Relaxed crystal structures

Ge2SiS6 (R-3m), relaxed in r2SCAN+rVV10:
{"group": "R-3m", "cell": {"a": 3.366, "c": 53.389}, "sites": [["Ge", "6c", 0, 0, 0.1102], ["Si", "3a", 0, 0, 0], ["S", "6c", 0, 0, 0.1971], ["S", "6c", 0, 0, 0.3091], ["S", "6c", 0, 0, 0.4175]]}

Ge2SiS6 (I-42d), relaxed in r2SCAN+rVV10:
{"group": "I-42d", "cell": {"a": 5.52, "c": 26.894}, "sites": [["Si", "4a", 0, 0, 0], ["Ge", "8c", 0, 0, 0.3322], ["S", "16e", 0.2408, 0.2316, 0.0399], ["S", "8d", 0.7368, 0.25, 0.125]]}

Ge2SiS6 (Fdd2), relaxed in r2SCAN+rVV10:
{"group": "Fdd2", "cell": {"a": 11.753, "b": 22.118, "c": 6.893}, "sites": [["Si", "8a", 0, 0, 0], ["Ge", "16b", 0.1314, 0.1367, -0.021], ["S", "16b", 0.0515, 0.0719, 0.1884], ["S", "16b", 0.1521, -0.0214, -0.1559], ["S", "16b", 0.0643, 0.1314, -0.3221]]}

Ge2SiS6 (Ibam), relaxed in r2SCAN+rVV10:
{"group": "Ibam", "cell": {"a": 8.989, "b": 5.87, "c": 17.268}, "sites": [["Si", "4a", 0, 0, 0.25], ["Ge", "8h", 0, 0, 0.0846], ["S", "8j", 0.1264, 0.2112, 0], ["S", "16k", 0.1244, -0.2065, 0.1708]]}

Ge2SiS6 (Pna21), relaxed in r2SCAN+rVV10:
{"group": "Pna2_1", "cell": {"a": 5.969, "b": 23.163, "c": 5.869}, "sites": [["Ge", "4a", 0.0734, 0.0424, 0.375], ["Si", "4a", 0.0726, 0.3748, 0.3791], ["Ge", "4a", 0.0751, 0.7071, 0.3775], ["S", "4a", 0.057, 0.0418, -0.0053], ["S", "4a", 0.0505, 0.3762, 0.0142], ["S", "4a", 0.0539, 0.7057, -0.0039], ["S", "4a", 0.0713, 0.2105, -0.0019], ["S", "4a", 0.073, 0.5473, 0.001], ["S", "4a", 0.0894, 0.8771, -0.0003]]}

Ge2SiS6 (Ccce), relaxed in r2SCAN+rVV10:
{"group": "Ccce", "origin": 1, "cell": {"a": 14.582, "b": 4.858, "c": 11.052}, "sites": [["Si", "4a", 0, 0, 0], ["Ge", "8e", 0.335, 0, 0], ["S", "16i", 0.0798, 0.2397, 0.1241], ["S", "8h", 0.25, 0.25, -0.1279]]}

Ge2SiS6 (P42/m), relaxed in r2SCAN+rVV10:
{"group": "P4_2/m", "cell": {"a": 5.261, "c": 15.067}, "sites": [["Si", "2e", 0, 0, 0.25], ["Ge", "4i", 0, 0.5, 0.096], ["S", "8k", 0.2476, 0.2387, 0.1749], ["S", "4j", 0.24, 0.7146, 0]]}

Ge2SiS6 (Fdd2), relaxed in r2SCAN+rVV10:
{"group": "Fdd2", "cell": {"a": 23.467, "b": 7.818, "c": 8.94}, "sites": [["Si", "8a", 0, 0, 0], ["Ge", "16b", 0.0823, -0.2526, 0.2478], ["S", "16b", 0.0783, -0.0068, 0.1213], ["S", "16b", -0.0015, -0.2349, -0.1211], ["S", "16b", 0.1646, -0.2464, 0.3703]]}

Ge2SiS6 (I212121), relaxed in r2SCAN+rVV10:
{"group": "I2_12_12_1", "cell": {"a": 5.516, "b": 5.512, "c": 26.945}, "sites": [["Si", "4c", 0.5, 0.25, 0.2899], ["Ge", "4c", 0, 0.25, 0.3724], ["Ge", "4c", 0, 0.75, 0.4576], ["S", "4a", 0.7243, 0, 0.25], ["S", "8d", 0.258, 0.0194, 0.3296], ["S", "8d", 0.7619, -0.0011, 0.4147], ["S", "4b", 0.25, 0.0105, 0]]}

Ge2SiS6 (C2/c), relaxed in r2SCAN+rVV10:
{"group": "C2/c", "cell": {"a": 14.651, "b": 11.3, "c": 11.549, "beta": 114.16}, "sites": [["Ge", "8f", 0.079, 0.1703, 0.1755], ["Si", "8f", 0.0956, 0.3834, 0.3927], ["Ge", "8f", 0.2423, 0.1246, 0.0228], ["S", "4e", 0, 0.0438, 0.25], ["S", "4e", 0, 0.5017, 0.25], ["S", "8f", 0.0243, 0.2784, 0.4857], ["S", "8f", 0.1526, 0.0313, 0.1085], ["S", "8f", 0.1538, 0.237, 0.8557], ["S", "8f", 0.1884, 0.285, 0.3252], ["S", "8f", 0.1875, 0.487, 0.5511]]}
